Relaxed structures from a DFT study of these cases:
- bis(ethylcyclopentadienyl)ruthenium adsorbed on a full inhibitor layer of dichlorodimethylsilane (bound by SiMe2Cl2 + H* → SiC2H6Cl* + HCl; 2.8 per nm²) on amorphous SiO2 with 4.1 OH per nm²
- the reaction O-H* + Ru(EtCp)2 → O-Ru(EtCp)* + EtCpH (Ru(EtCp)2 = bis(ethylcyclopentadienyl)ruthenium) at a full inhibitor layer of dichlorodimethylsilane (bound by SiMe2Cl2 + H* → SiC2H6Cl* + HCl; 2.8 per nm²) on amorphous SiO2 with 4.1 OH per nm²
- the reaction O-[C2H6ClSi]* + Ru(EtCp)2 → O-Ru(EtCp)* + [C2H6ClSi]EtCp (Ru(EtCp)2 = bis(ethylcyclopentadienyl)ruthenium) at a full inhibitor layer of dichlorodimethylsilane (bound by SiMe2Cl2 + H* → SiC2H6Cl* + HCl; 2.8 per nm²) on amorphous SiO2 with 4.1 OH per nm²
- bis(ethylcyclopentadienyl)ruthenium adsorbed on a full inhibitor layer of dichlorodimethylsilane (bound by SiMe2Cl2 + H* → SiC2H6Cl* + HCl; 2.8 per nm²), less one molecule per cell, on amorphous SiO2 with 4.1 OH per nm²
- the reaction O-H* + Ru(EtCp)2 → O-Ru(EtCp)* + EtCpH (Ru(EtCp)2 = bis(ethylcyclopentadienyl)ruthenium) at a full inhibitor layer of dichlorodimethylsilane (bound by SiMe2Cl2 + H* → SiC2H6Cl* + HCl; 2.8 per nm²), less one molecule per cell, on amorphous SiO2 with 4.1 OH per nm²
- the reaction O-[C2H6ClSi]* + Ru(EtCp)2 → O-Ru(EtCp)* + [C2H6ClSi]EtCp (Ru(EtCp)2 = bis(ethylcyclopentadienyl)ruthenium) at a full inhibitor layer of dichlorodimethylsilane (bound by SiMe2Cl2 + H* → SiC2H6Cl* + HCl; 2.8 per nm²), less one molecule per cell, on amorphous SiO2 with 4.1 OH per nm²

They can include metastable forms and reference structures, such as a clean host or a free molecule. Learned potentials proposed many of the starting structures, and made any amorphous part.

A slab (C15Cl4H40O60RuSi33), relaxed in r2SCAN+rVV10 with the first 34 atoms held:
153
Lattice="12.0481 0 0 -0.1842 12.0409 0 0 0 32.5" pbc="T T F"
H 6.495 8.504 6
H 1.397 2.37 6.221
H 5.891 4.253 6.189
H 11.44 11.547 6.236
O 0.269 11.591 6.618
O 0.771 2.226 6.933
O 8.161 3.645 7.092
H 10.633 4.226 7.212
Si 6.606 3.958 7.436
Si 6.571 8.685 7.449
Si 0.771 0.764 7.654
O 7.192 10.182 7.744
H 2.94 4.14 7.884
Si 9.444 3.98 8.027
O 5.941 2.668 8.148
O 7.549 7.546 8.092
O 5.076 8.57 8.086
O 2.237 0.405 8.21
O 6.488 5.182 8.481
O 9.145 0.083 8.704
O 11.695 0.874 8.784
O 9.067 5.368 8.81
O 3.884 10.753 8.875
O 9.703 2.679 8.951
Si 7.654 6.183 8.968
Si 7.948 10.878 9.001
Si 3.326 0.06 9.347
Si 10.2 1.178 9.301
Si 4.285 9.267 9.312
O 8.806 9.659 9.647
O 2.968 8.441 9.835
O 6.863 11.426 10.101
O 5.329 9.28 10.562
O 2.308 11.819 10.685
Si 3.012 4.316 9.333
O 3.004 5.907 9.501
O 4.472 1.167 9.666
Si 5.362 2.521 9.664
O 4.377 3.75 9.987
O 1.793 3.63 10.15
O 7.318 6.481 10.515
Si 2.836 7.04 10.613
O 6.551 2.658 10.774
O 10.341 1.092 10.901
Si 9.23 9.485 11.199
O 1.398 6.809 11.345
O 10.714 10.051 11.387
O 11.755 3.274 11.56
O 4.119 7.057 11.622
Si 1.326 3.346 11.677
O 9.044 7.977 11.73
Si 7.136 11.474 11.717
O 9.07 3.173 11.835
Si 10.491 2.343 11.916
Si 4.977 8.418 11.934
O 7.941 0.875 12.01
Si 7.6 2.443 11.992
Si 7.689 7.105 11.953
Si 2.025 0.346 12.12
O 8.228 10.371 12.092
O 2.037 1.975 12.196
O 0.308 11.95 12.289
O 6.426 7.982 12.512
O 1.72 4.598 12.661
Si 11.461 10.677 12.673
Si 1.164 6.126 12.813
O 3.981 9.311 12.845
O 5.968 11.247 12.823
O 8.016 5.943 13.006
O 0.416 9.476 13.088
O 2.75 11.678 13.261
O 10.761 1.826 13.408
O 7.062 2.803 13.47
O 11.721 6.049 13.48
H 9.386 3.867 13.709
H 4.927 4.739 13.758
O 1.89 7.225 13.785
O 10.379 11.236 13.761
Si 3.359 10.329 13.94
Si 1.119 8.599 14.247
Si 10.252 0.669 14.418
Si 8.505 5.678 14.529
Si 5.966 11.303 14.466
O 9.211 4.215 14.592
O 8.714 1.042 14.709
C 4.721 4.506 14.806
O 6.197 0.806 14.934
Si 7.379 1.989 14.879
O 2.244 9.58 14.862
O 4.535 10.747 14.949
H 4.918 3.45 14.98
H 3.658 4.699 14.977
Si 11.264 6.637 14.953
O 9.655 6.757 14.955
O -0.125 8.122 15.164
O 7.141 10.456 15.181
O 7.274 5.833 15.533
Cl 4.792 7.473 15.598
Cl 1.086 2.803 15.672
O 11.09 0.685 15.787
Si 5.701 5.61 15.92
H 3.202 0.857 16.114
H 10.176 10.322 16.141
O 7.109 2.752 16.227
O 11.832 5.781 16.204
H 9.52 8.681 16.154
H 10.09 3.574 16.679
C 9.49 9.65 16.652
Si 7.753 10.226 16.684
Si 11.745 1.766 16.828
C 3.716 1.038 17.047
Ru 5.786 1.29 17.143
H 3.735 3.27 17.139
H 2.087 7.79 17.137
C 10.448 2.908 17.464
H 6.826 8.123 17.455
H 0.598 8.665 17.539
C 4.026 2.331 17.579
H 1.181 0.008 17.693
Cl 7.986 0.076 17.65
C 5.647 5.287 17.735
Si 0.287 6.203 17.715
H 5.656 9.411 17.736
H 9.835 9.509 17.679
H 9.592 2.316 17.797
H 2.226 4.744 17.834
C 1.214 7.805 17.797
C 6.715 9.161 17.769
H 3.986 11.011 17.787
C 4.245 0.039 17.925
H 6.152 4.337 17.915
C 0.563 0.79 18.136
H 4.63 5.245 18.129
H 10.784 3.513 18.306
H 6.184 6.075 18.267
C 1.343 4.884 18.461
H 0.857 3.919 18.57
H 11.86 0.314 18.773
H 1.206 1.408 18.765
C 4.784 2.129 18.788
H 1.576 7.935 18.82
H 7.077 9.249 18.796
Cl 10.613 6.437 18.852
C 4.923 0.713 18.993
H 5.172 2.894 19.445
H 1.674 5.216 19.447
H 5.839 11.148 19.838
C 5.6 0.064 20.153
H 6.437 0.687 20.48
H 3.606 11.254 21.002
C 4.44 11.886 21.312
H 4.212 0.795 21.658
H 4.938 11.404 22.154

A slab (C20Cl3H45O60RuSi32), relaxed in r2SCAN+rVV10 with the first 34 atoms held:
161
Lattice="12.0481 0 0 -0.1842 12.0409 0 0 0 32.5" pbc="T T F"
H 6.495 8.504 6
H 1.397 2.37 6.221
H 5.891 4.253 6.189
H 11.44 11.547 6.236
O 0.269 11.591 6.618
O 0.771 2.226 6.933
O 8.161 3.645 7.092
H 10.633 4.226 7.212
Si 6.606 3.958 7.436
Si 6.571 8.685 7.449
Si 0.771 0.764 7.654
O 7.192 10.182 7.744
H 2.94 4.14 7.884
Si 9.444 3.98 8.027
O 5.941 2.668 8.148
O 7.549 7.546 8.092
O 5.076 8.57 8.086
O 2.237 0.405 8.21
O 6.488 5.182 8.481
O 9.145 0.083 8.704
O 11.695 0.874 8.784
O 9.067 5.368 8.81
O 3.884 10.753 8.875
O 9.703 2.679 8.951
Si 7.654 6.183 8.968
Si 7.948 10.878 9.001
Si 3.326 0.06 9.347
Si 10.2 1.178 9.301
Si 4.285 9.267 9.312
O 8.806 9.659 9.647
O 2.968 8.441 9.835
O 6.863 11.426 10.101
O 5.329 9.28 10.562
O 2.308 11.819 10.685
Si 3.017 4.309 9.328
O 3.046 5.902 9.469
O 4.471 1.161 9.661
Si 5.357 2.514 9.656
O 4.371 3.738 9.993
O 1.791 3.634 10.147
O 7.307 6.467 10.515
Si 2.861 7.029 10.58
O 6.545 2.643 10.754
O 10.347 1.094 10.906
Si 9.214 9.475 11.207
O 1.402 6.799 11.257
O 10.7 10.019 11.446
O 11.723 3.289 11.535
O 4.125 7.05 11.61
Si 1.292 3.338 11.66
O 9.026 7.963 11.728
Si 7.123 11.477 11.725
O 9.04 3.186 11.762
Si 10.451 2.37 11.901
Si 4.975 8.415 11.933
O 7.938 0.878 12.021
Si 7.595 2.449 11.965
Si 7.677 7.088 11.952
Si 2.003 0.315 12.126
O 8.206 10.36 12.091
O 1.965 1.952 12.199
O 0.311 11.859 12.329
O 6.418 7.964 12.516
O 1.661 4.601 12.646
Si 1.133 6.149 12.719
O 3.98 9.302 12.847
Si 11.403 10.646 12.758
O 5.953 11.262 12.829
O 7.996 5.917 13.007
O 11.652 6.17 13.285
O 0.214 9.402 13.331
O 2.737 11.65 13.258
O 10.718 1.903 13.423
O 7.032 2.827 13.429
H 5.18 4.837 13.484
O 1.883 7.204 13.716
O 10.319 11.305 13.779
Si 3.352 10.31 13.949
H 9.914 3.905 14.304
Si 1.107 8.512 14.344
Si 10.223 0.728 14.444
C 4.764 4.658 14.478
H 3.722 4.984 14.453
Si 8.488 5.674 14.527
Si 5.93 11.375 14.479
O 8.682 1.102 14.734
H 4.791 3.586 14.677
O 9.103 4.181 14.741
Si 7.308 1.968 14.805
O 6.106 0.89 14.89
Si 11.261 6.515 14.852
O 9.663 6.746 14.897
O 2.251 9.524 14.862
O 4.517 10.761 14.953
H 0.796 2.568 15.088
O 7.119 10.581 15.221
H 2.229 3.569 15.348
O 0.026 7.84 15.363
O 7.258 5.809 15.546
Cl 4.839 7.561 15.555
O 11.675 5.254 15.746
O 11.105 0.727 15.791
Si 5.634 5.653 15.77
C 1.405 3.057 15.851
H 9.426 8.77 15.966
O 7.154 2.876 16.13
H 10.149 10.365 16.23
H 7.913 3.439 16.314
H 10.923 1.376 16.483
H 1.826 2.287 16.5
C 9.427 9.646 16.614
Si 7.73 10.344 16.736
Si 0.4 4.274 16.795
H 3.383 11.276 17.029
H 5.037 1.45 17.424
C 5.325 5.148 17.518
H 2.007 5.958 17.535
H 6.604 8.297 17.498
H 1.801 9.572 17.509
H 0.118 11.451 17.54
H 9.76 9.336 17.608
C 3.285 0.07 17.651
Cl 8.056 0.141 17.707
H 5.706 4.142 17.696
H 4.254 5.154 17.726
Cl 10.918 3.251 17.8
C 6.613 9.341 17.809
H 5.587 9.715 17.793
C 4.069 1.248 17.859
C 1.291 5.303 18.04
H 5.806 5.839 18.214
H 0.318 9.123 18.348
C 2.073 0.181 18.407
C 1.186 9.786 18.385
C 0.751 11.248 18.412
H 0.591 5.937 18.588
C 3.345 2.101 18.752
H 1.83 4.681 18.756
H 6.981 9.395 18.837
C 2.116 1.444 19.088
H 3.678 3.061 19.118
H 1.777 9.545 19.271
H 0.129 11.437 19.293
H 6.286 2.406 19.644
H 1.345 1.826 19.742
Ru 3.786 0.244 19.771
H 6.391 11.509 20.028
H 4.55 9.539 20.1
H 7.648 1.599 20.41
C 6.838 2.31 20.581
C 4.489 10.484 20.619
C 5.47 11.523 20.591
H 7.289 3.274 20.823
C 5.192 0.567 21.404
C 3.413 10.916 21.453
C 5.916 1.844 21.701
H 2.518 10.356 21.682
C 3.917 0.183 21.934
H 5.175 2.618 21.922
H 3.304 0.787 22.587
H 6.5 1.711 22.62

A slab (C20Cl3H45O60RuSi32), relaxed in r2SCAN+rVV10 with the first 34 atoms held:
161
Lattice="12.0481 0 0 -0.1842 12.0409 0 0 0 32.5" pbc="T T F"
H 6.495 8.504 6
H 1.397 2.37 6.221
H 5.891 4.253 6.189
H 11.44 11.547 6.236
O 0.269 11.591 6.618
O 0.771 2.226 6.933
O 8.161 3.645 7.092
H 10.633 4.226 7.212
Si 6.606 3.958 7.436
Si 6.571 8.685 7.449
Si 0.771 0.764 7.654
O 7.192 10.182 7.744
H 2.94 4.14 7.884
Si 9.444 3.98 8.027
O 5.941 2.668 8.148
O 7.549 7.546 8.092
O 5.076 8.57 8.086
O 2.237 0.405 8.21
O 6.488 5.182 8.481
O 9.145 0.083 8.704
O 11.695 0.874 8.784
O 9.067 5.368 8.81
O 3.884 10.753 8.875
O 9.703 2.679 8.951
Si 7.654 6.183 8.968
Si 7.948 10.878 9.001
Si 3.326 0.06 9.347
Si 10.2 1.178 9.301
Si 4.285 9.267 9.312
O 8.806 9.659 9.647
O 2.968 8.441 9.835
O 6.863 11.426 10.101
O 5.329 9.28 10.562
O 2.308 11.819 10.685
Si 3.019 4.308 9.327
O 3.058 5.902 9.461
O 4.47 1.161 9.66
Si 5.357 2.513 9.657
O 4.373 3.737 9.993
O 1.794 3.64 10.152
O 7.299 6.467 10.513
Si 2.867 7.026 10.573
O 6.535 2.637 10.766
O 10.34 1.095 10.904
O 1.405 6.794 11.24
Si 9.206 9.469 11.209
O 11.71 3.295 11.513
O 10.694 10.006 11.455
O 4.124 7.049 11.609
O 9.031 3.183 11.744
Si 1.274 3.337 11.655
O 9.016 7.957 11.733
Si 7.116 11.473 11.726
Si 10.442 2.377 11.9
Si 4.973 8.416 11.933
O 7.926 0.873 12.035
Si 7.595 2.447 11.97
Si 7.668 7.08 11.952
Si 1.995 0.311 12.124
O 8.2 10.357 12.093
O 1.942 1.948 12.199
O 0.315 11.829 12.327
O 6.413 7.961 12.518
O 1.631 4.598 12.652
Si 1.12 6.152 12.698
O 3.974 9.303 12.844
Si 11.398 10.629 12.767
O 5.941 11.249 12.826
O 7.98 5.901 13
O 11.629 6.216 13.234
O 2.732 11.654 13.262
O 10.739 1.875 13.398
O 7.055 2.83 13.444
H 5.184 4.888 13.368
O 0.189 9.375 13.35
O 1.879 7.188 13.708
O 10.331 11.294 13.799
Si 3.344 10.309 13.946
C 4.754 4.671 14.348
H 3.707 4.976 14.314
Si 1.106 8.492 14.346
Si 10.243 0.731 14.436
H 4.8 3.594 14.512
Si 8.467 5.662 14.52
Si 5.922 11.362 14.476
O 8.7 1.083 14.746
O 9.128 4.181 14.707
Si 7.327 1.951 14.809
Si 11.238 6.516 14.802
O 6.124 0.876 14.886
O 9.641 6.739 14.896
O 2.243 9.515 14.853
H 10.055 4.157 14.979
O 4.502 10.765 14.958
O 7.104 10.547 15.204
H 0.983 2.539 15.383
O 0.034 7.793 15.371
O 7.215 5.793 15.518
Cl 4.817 7.553 15.509
H 2.343 3.649 15.617
O 11.621 5.179 15.63
H 9.547 9.006 15.557
Si 5.583 5.634 15.69
O 11.137 0.777 15.781
O 7.174 2.856 16.136
C 1.503 3.16 16.116
H 7.878 3.503 16.25
H 10.216 10.47 16.291
C 9.508 9.656 16.43
H 10.896 1.405 16.472
Si 7.791 10.272 16.676
Si 0.363 4.407 16.845
H 4.012 1.742 16.925
H 1.901 2.5 16.889
H 0.233 10.086 17.092
H 3.418 9.481 17.211
H 4.066 0.014 17.291
H 9.826 9.077 17.301
C 5.207 5.067 17.407
H 6.791 8.147 17.382
H 1.4 11.359 17.354
H 5.497 4.022 17.534
H 1.845 6.247 17.49
H 4.139 5.165 17.611
Cl 8.098 0.033 17.72
C 4.296 1.008 17.682
H 5.379 1.077 17.796
Cl 10.889 3.365 17.835
C 6.778 9.172 17.754
H 5.74 9.5 17.832
C 0.78 10.623 17.876
C 1.111 5.621 18.006
H 5.743 5.671 18.142
C 2.937 9.177 18.128
H 11.42 0.007 18.235
H 0.36 6.291 18.429
C 1.67 9.655 18.591
H 1.617 5.119 18.833
H 7.209 9.184 18.759
C 11.832 11.325 18.789
H 2.494 1.255 18.858
C 3.581 1.253 19.004
H 4.372 7.69 18.99
C 3.438 8.225 19.068
H 11.136 10.615 19.242
H 3.84 2.253 19.377
H 5.742 11.52 19.448
H 0.302 11.843 19.599
C 1.394 8.983 19.828
C 3.914 0.247 20.063
C 2.483 8.106 20.122
Ru 3.213 10.158 20.057
C 4.927 11.508 20.154
H 0.515 9.119 20.439
H 2.564 7.463 20.985
C 2.94 11.981 21.216
C 4.873 10.732 21.351
H 2.164 0.375 21.451
H 5.634 10.052 21.701
C 3.642 11.025 22.011
H 3.307 10.607 22.947

A slab (C20Cl3H45O60RuSi32), relaxed in r2SCAN+rVV10 with the first 34 atoms held:
161
Lattice="12.0481 0 0 -0.1842 12.0409 0 0 0 32.5" pbc="T T F"
H 6.495 8.504 6
H 1.397 2.37 6.221
H 5.891 4.253 6.189
H 11.44 11.547 6.236
O 0.269 11.591 6.618
O 0.771 2.226 6.933
O 8.161 3.645 7.092
H 10.633 4.226 7.212
Si 6.606 3.958 7.436
Si 6.571 8.685 7.449
Si 0.771 0.764 7.654
O 7.192 10.182 7.744
H 2.94 4.14 7.884
Si 9.444 3.98 8.027
O 5.941 2.668 8.148
O 7.549 7.546 8.092
O 5.076 8.57 8.086
O 2.237 0.405 8.21
O 6.488 5.182 8.481
O 9.145 0.083 8.704
O 11.695 0.874 8.784
O 9.067 5.368 8.81
O 3.884 10.753 8.875
O 9.703 2.679 8.951
Si 7.654 6.183 8.968
Si 7.948 10.878 9.001
Si 3.326 0.06 9.347
Si 10.2 1.178 9.301
Si 4.285 9.267 9.312
O 8.806 9.659 9.647
O 2.968 8.441 9.835
O 6.863 11.426 10.101
O 5.329 9.28 10.562
O 2.308 11.819 10.685
Si 3.019 4.309 9.327
O 3.059 5.904 9.463
O 4.471 1.16 9.661
Si 5.357 2.514 9.657
O 4.372 3.737 9.992
O 1.792 3.642 10.15
O 7.296 6.468 10.512
Si 2.865 7.027 10.576
O 6.534 2.642 10.765
O 10.339 1.094 10.904
O 1.402 6.794 11.243
Si 9.205 9.471 11.21
O 11.711 3.295 11.511
O 10.692 10.005 11.461
O 4.121 7.052 11.614
O 9.032 3.186 11.74
Si 1.275 3.338 11.655
O 9.013 7.959 11.733
Si 7.117 11.477 11.726
Si 10.442 2.377 11.899
Si 4.971 8.419 11.934
O 7.925 0.877 12.035
Si 7.596 2.452 11.969
Si 7.665 7.082 11.951
Si 1.992 0.312 12.122
O 8.202 10.363 12.094
O 1.947 1.949 12.198
O 0.307 11.838 12.316
O 6.413 7.965 12.519
O 1.636 4.598 12.652
Si 1.121 6.15 12.702
O 3.972 9.307 12.845
Si 11.401 10.635 12.768
O 5.941 11.252 12.826
O 7.975 5.898 12.995
O 11.629 6.212 13.239
O 0.207 9.386 13.342
O 2.721 11.652 13.264
O 10.738 1.876 13.397
O 7.062 2.836 13.445
H 5.151 4.882 13.399
O 1.877 7.188 13.714
O 10.344 11.296 13.814
Si 3.341 10.311 13.95
Si 1.108 8.496 14.346
Si 10.249 0.738 14.443
C 4.746 4.663 14.389
H 3.692 4.944 14.373
Si 8.464 5.667 14.515
Si 5.921 11.369 14.475
H 4.817 3.588 14.558
O 8.703 1.083 14.749
O 9.129 4.188 14.703
Si 7.332 1.956 14.81
Si 11.231 6.525 14.801
O 6.125 0.884 14.883
O 9.633 6.751 14.884
O 2.247 9.513 14.864
H 10.054 4.158 14.98
O 4.5 10.773 14.957
O 7.099 10.556 15.213
O 0.024 7.807 15.364
O 7.215 5.803 15.516
Cl 4.818 7.563 15.502
O 11.613 5.196 15.645
Si 5.586 5.648 15.706
H 9.479 8.882 15.732
O 11.142 0.8 15.79
H 1.181 2.597 15.835
H 2.354 3.917 15.944
O 7.179 2.865 16.135
H 7.889 3.506 16.247
H 10.173 10.431 16.23
H 10.879 1.418 16.482
C 1.57 3.383 16.486
C 9.463 9.652 16.502
Si 7.754 10.296 16.701
H 3.815 1.528 16.787
Si 0.24 4.546 16.995
H 0.153 9.828 17.221
H 3.38 9.379 17.295
H 3.772 11.882 17.288
H 2.023 2.909 17.358
C 5.232 5.108 17.436
H 6.731 8.186 17.426
H 9.798 9.205 17.441
H 1.294 11.143 17.352
C 4.15 0.871 17.592
H 5.505 4.06 17.568
Cl 8.06 0.067 17.724
H 5.23 0.997 17.677
H 4.171 5.231 17.665
Cl 10.739 3.414 17.831
H 1.485 6.516 17.759
C 6.715 9.218 17.778
H 5.677 9.548 17.833
C 0.71 10.433 17.947
H 5.798 5.708 18.152
C 0.72 5.861 18.185
C 2.924 9.09 18.23
H 11.12 11.82 18.24
H 11.916 6.489 18.453
C 1.645 9.535 18.694
H 2.359 1.144 18.774
H 7.127 9.247 18.79
C 11.773 11.18 18.834
C 3.446 1.183 18.905
H 1.123 5.435 19.105
H 4.434 7.703 19.133
H 3.68 2.213 19.21
C 3.477 8.196 19.199
H 11.132 10.492 19.39
H 5.67 11.563 19.445
H 0.253 11.797 19.563
C 3.817 0.256 20.02
C 1.415 8.904 19.961
Ru 3.187 10.157 20.115
C 4.857 11.564 20.154
C 2.542 8.082 20.272
H 0.543 9.035 20.583
H 2.665 7.484 21.162
C 2.848 12.021 21.185
H 2.052 0.384 21.39
C 4.822 10.846 21.387
H 5.601 10.203 21.768
C 3.579 11.129 22.028
H 3.248 10.737 22.977

A slab (C6Cl3H27O60Si32), relaxed in r2SCAN+rVV10 with the first 34 atoms held:
128
Lattice="12.0481 0 0 -0.1842 12.0409 0 0 0 27.5" pbc="T T F"
H 6.495 8.504 6
H 1.397 2.37 6.221
H 5.891 4.253 6.189
H 11.44 11.547 6.235
O 0.269 11.591 6.618
O 0.771 2.226 6.933
O 8.161 3.645 7.092
H 10.633 4.226 7.212
Si 6.606 3.958 7.436
Si 6.571 8.685 7.449
Si 0.771 0.764 7.654
O 7.192 10.182 7.743
H 2.94 4.14 7.884
Si 9.444 3.98 8.027
O 5.941 2.668 8.148
O 7.549 7.546 8.092
O 5.076 8.57 8.086
O 2.237 0.405 8.21
O 6.488 5.182 8.481
O 9.145 0.083 8.704
O 11.695 0.874 8.784
O 9.067 5.368 8.81
O 3.884 10.753 8.875
O 9.703 2.679 8.951
Si 7.654 6.183 8.968
Si 7.948 10.878 9
Si 3.326 0.06 9.347
Si 10.2 1.178 9.301
Si 4.285 9.267 9.312
O 8.806 9.659 9.647
O 2.968 8.441 9.835
O 6.863 11.426 10.101
O 5.329 9.28 10.562
O 2.308 11.819 10.685
Si 3.022 4.307 9.327
O 3.064 5.901 9.46
O 4.471 1.16 9.659
Si 5.359 2.511 9.658
O 4.374 3.735 9.994
O 1.795 3.642 10.153
O 7.297 6.467 10.512
Si 2.867 7.025 10.57
O 6.535 2.632 10.769
O 10.338 1.092 10.904
O 1.401 6.791 11.23
Si 9.203 9.47 11.209
O 11.71 3.287 11.513
O 10.688 10.01 11.458
O 4.12 7.05 11.611
O 9.031 3.18 11.746
Si 1.273 3.334 11.655
O 9.015 7.957 11.733
Si 7.114 11.472 11.725
Si 10.441 2.372 11.903
Si 4.969 8.418 11.934
O 7.929 0.868 12.042
Si 7.597 2.442 11.973
Si 7.666 7.081 11.951
Si 1.994 0.31 12.124
O 8.195 10.353 12.095
O 1.947 1.949 12.201
O 0.308 11.838 12.319
O 6.41 7.959 12.52
O 1.622 4.599 12.65
Si 1.11 6.153 12.688
O 3.97 9.303 12.845
Si 11.397 10.636 12.765
O 5.932 11.251 12.817
O 7.981 5.902 12.999
O 11.618 6.223 13.221
H 5.227 4.9 13.332
O 0.196 9.383 13.34
O 2.72 11.647 13.264
O 10.733 1.874 13.403
O 7.065 2.824 13.45
O 1.87 7.187 13.699
O 10.337 11.296 13.807
Si 3.34 10.306 13.953
H 3.727 4.986 14.239
C 4.773 4.68 14.3
Si 1.104 8.494 14.337
Si 10.246 0.733 14.447
H 4.816 3.603 14.463
Si 8.457 5.68 14.525
Si 5.921 11.355 14.468
O 9.116 4.199 14.732
O 8.705 1.079 14.77
Si 7.329 1.944 14.816
Si 11.23 6.522 14.789
O 6.129 0.866 14.887
O 9.636 6.754 14.897
O 2.241 9.507 14.86
H 10.042 4.18 15.009
O 4.5 10.768 14.957
O 7.105 10.524 15.177
H 2.263 3.709 15.393
O 0.029 7.797 15.36
H 1.025 2.451 15.513
O 7.197 5.829 15.51
Cl 4.745 7.542 15.504
O 11.618 5.18 15.613
H 9.626 9.089 15.61
Si 5.564 5.644 15.664
O 11.145 0.786 15.79
O 7.171 2.86 16.135
C 1.571 3.211 16.076
H 7.869 3.514 16.231
H 10.211 10.57 16.381
H 10.887 1.383 16.501
C 9.522 9.733 16.482
Si 7.764 10.252 16.664
H 2.156 2.705 16.846
Si 0.414 4.438 16.812
H 6.932 8.028 17.268
C 5.177 5.067 17.373
H 1.904 6.292 17.37
H 9.819 9.157 17.363
H 5.575 4.067 17.545
H 4.094 5.042 17.515
C 6.805 9.035 17.668
H 5.74 9.262 17.697
Cl 7.698 12.025 17.748
Cl 10.992 3.4 17.871
C 1.171 5.698 17.923
H 5.593 5.752 18.115
H 0.415 6.38 18.315
H 7.196 9.056 18.688
H 1.679 5.227 18.767

A slab (C6Cl3H27O60Si32), relaxed in r2SCAN+rVV10 with the first 34 atoms held:
128
Lattice="12.0481 0 0 -0.1842 12.0409 0 0 0 27.5" pbc="T T F"
H 6.495 8.504 6
H 1.397 2.37 6.221
H 5.891 4.253 6.189
H 11.44 11.547 6.235
O 0.269 11.591 6.618
O 0.771 2.226 6.933
O 8.161 3.645 7.092
H 10.633 4.226 7.212
Si 6.606 3.958 7.436
Si 6.571 8.685 7.449
Si 0.771 0.764 7.654
O 7.192 10.182 7.743
H 2.94 4.14 7.884
Si 9.444 3.98 8.027
O 5.941 2.668 8.148
O 7.549 7.546 8.092
O 5.076 8.57 8.086
O 2.237 0.405 8.21
O 6.488 5.182 8.481
O 9.145 0.083 8.704
O 11.695 0.874 8.784
O 9.067 5.368 8.81
O 3.884 10.753 8.875
O 9.703 2.679 8.951
Si 7.654 6.183 8.968
Si 7.948 10.878 9
Si 3.326 0.06 9.347
Si 10.2 1.178 9.301
Si 4.285 9.267 9.312
O 8.806 9.659 9.647
O 2.968 8.441 9.835
O 6.863 11.426 10.101
O 5.329 9.28 10.562
O 2.308 11.819 10.685
Si 3.023 4.308 9.331
O 3.041 5.901 9.48
O 4.475 1.162 9.665
Si 5.364 2.515 9.66
O 4.383 3.742 9.993
O 1.806 3.619 10.15
O 7.301 6.468 10.514
Si 2.858 7.031 10.589
O 6.562 2.655 10.758
O 10.336 1.076 10.9
Si 9.213 9.473 11.208
O 1.409 6.799 11.282
O 11.737 3.262 11.524
O 10.698 10.009 11.456
O 4.126 7.056 11.613
Si 1.304 3.326 11.663
O 9.023 7.96 11.721
Si 7.12 11.469 11.724
O 9.075 3.161 11.844
Si 10.493 2.321 11.918
Si 7.666 7.101 11.949
Si 4.971 8.423 11.937
O 7.941 0.869 12.004
Si 7.603 2.433 11.975
Si 1.993 0.305 12.125
O 8.203 10.355 12.095
O 1.972 1.939 12.204
O 0.3 11.847 12.308
O 6.417 7.985 12.514
O 1.67 4.587 12.647
Si 1.143 6.133 12.741
Si 11.424 10.617 12.764
O 5.953 11.276 12.838
O 3.988 9.304 12.866
O 7.965 5.946 13.02
O 11.663 6.158 13.303
O 0.279 9.381 13.281
O 2.712 11.633 13.262
O 10.792 1.808 13.404
O 7.061 2.809 13.449
H 9.297 3.846 13.643
H 5.063 4.99 13.552
O 1.901 7.175 13.746
O 10.368 11.241 13.837
Si 3.338 10.306 13.963
Si 1.12 8.495 14.343
Si 10.267 0.693 14.457
O 9.236 4.221 14.533
Si 8.515 5.678 14.517
Si 5.913 11.387 14.484
C 4.763 4.71 14.564
O 8.702 1.03 14.68
H 4.882 3.632 14.673
H 3.702 4.95 14.669
Si 7.361 1.935 14.818
O 6.128 0.896 14.925
Si 11.263 6.507 14.866
O 9.668 6.753 14.932
O 2.257 9.504 14.883
O 4.49 10.801 14.959
O 0.005 7.866 15.348
O 7.076 10.566 15.252
O 7.322 5.746 15.588
Cl 5.018 7.616 15.669
O 11.123 0.88 15.812
O 11.759 5.292 15.787
Si 5.701 5.655 15.842
O 7.298 2.837 16.148
H 8.082 3.363 16.34
H 0.804 2.543 16.389
H 9.326 8.916 16.474
H 10.673 0.646 16.631
H 7.906 7.905 16.745
H 2.108 3.66 16.843
Si 7.346 10.294 16.856
C 1.131 3.266 17.137
C 8.415 8.815 17.065
Si 11.962 4.641 17.266
C 5.392 5.13 17.583
H 5.087 9.575 17.554
H 5.664 4.082 17.715
H 5.298 11.322 17.729
Cl 8.457 11.894 17.65
H 4.335 5.253 17.83
C 5.789 10.354 17.848
Cl 10.126 3.856 17.867
H 1.248 2.742 18.087
H 8.695 8.709 18.115
H 1.346 6.375 18.235
H 5.973 5.735 18.282
H 11.693 6.79 18.436
C 0.36 5.968 18.473
H 6.033 10.232 18.906
H 0.385 5.584 19.492
